Relaxed structures: Pm-3m Pd3Sn(111) on P63/mmc Ru(0001)

1 cell of Pd3Sn(111) on 4 of Ru(0001), with [1-10] along [11-20]; the film is strained by −4.4% and −4.4% in the plane and +3.8% along its normal. The learned potential PET-MAD placed the film on the substrate, for up to three pairs of terminations. DFT then relaxed up to 6 Å on each side of the interface, with the rest of the substrate held and the rest of the film rigid, and the same atoms of each slab alone.

The interface (15 Pd, 24 Ru and 5 Sn atoms), relaxed in r2SCAN+rVV10:
44
Lattice="5.3983 0 0 -2.6992 4.6751 0 0 0 35.84" pbc="T T F"
Ru 0.001 1.557 6.671
Ru 2.7 1.557 6.671
Ru -1.349 3.895 6.671
Ru 1.35 3.895 6.671
Ru 1.35 0.779 8.723
Ru 4.049 0.779 8.723
Ru 0 3.117 8.723
Ru 2.699 3.117 8.723
Ru -0.001 1.557 10.875
Ru 2.699 1.557 10.875
Ru -1.35 3.895 10.875
Ru 1.349 3.895 10.875
Ru 1.346 0.784 13.011
Ru 4.037 0.784 13.009
Ru -0.01 3.121 13.003
Ru 2.691 3.115 13.011
Ru -0.004 1.567 15.134
Ru 2.701 1.556 15.142
Ru -1.343 3.89 15.131
Ru 1.338 3.892 15.134
Ru 1.319 0.767 17.189
Ru 4.07 0.765 17.188
Ru -0.008 3.119 17.176
Ru 2.693 3.147 17.19
Pd -0.005 1.567 19.502
Pd -1.35 3.894 19.509
Pd 1.338 3.893 19.502
Sn 2.695 1.559 19.572
Pd -1.348 2.334 21.91
Pd 1.35 2.336 21.912
Sn -2.698 4.672 21.945
Pd 0.002 4.672 21.91
Pd 1.355 0.774 24.312
Pd 4.055 0.774 24.312
Sn 0.006 3.111 24.312
Pd 2.705 3.111 24.312
Pd 0.007 1.545 26.674
Sn 2.704 1.554 26.696
Pd -1.352 3.896 26.678
Pd 1.364 3.898 26.677
Pd -1.346 2.33 28.995
Pd 1.356 2.33 28.993
Pd 0.004 4.667 28.998
Sn -2.693 4.67 29.195

The strained slab of Pm-3m Pd3Sn(111) alone (15 Pd and 5 Sn atoms), relaxed in r2SCAN+rVV10:
20
Lattice="5.3983 0 0 -2.6992 4.6751 0 0 0 23.04" pbc="T T F"
Sn 2.681 1.569 6.695
Pd -0.015 1.567 6.783
Pd -1.361 3.902 6.775
Pd 1.335 3.904 6.784
Pd 2.687 0.005 9.141
Sn 5.384 0.006 9.129
Pd 1.339 2.341 9.143
Pd 4.037 2.342 9.141
Pd 1.349 0.777 11.524
Pd 4.048 0.777 11.524
Sn 0 3.114 11.524
Pd 2.699 3.114 11.524
Pd 0.001 1.548 13.886
Sn 2.698 1.557 13.908
Pd -1.358 3.899 13.89
Pd 1.358 3.901 13.889
Pd 1.35 2.333 16.205
Pd 4.047 2.333 16.207
Pd -0.002 4.67 16.21
Sn 2.699 4.673 16.407
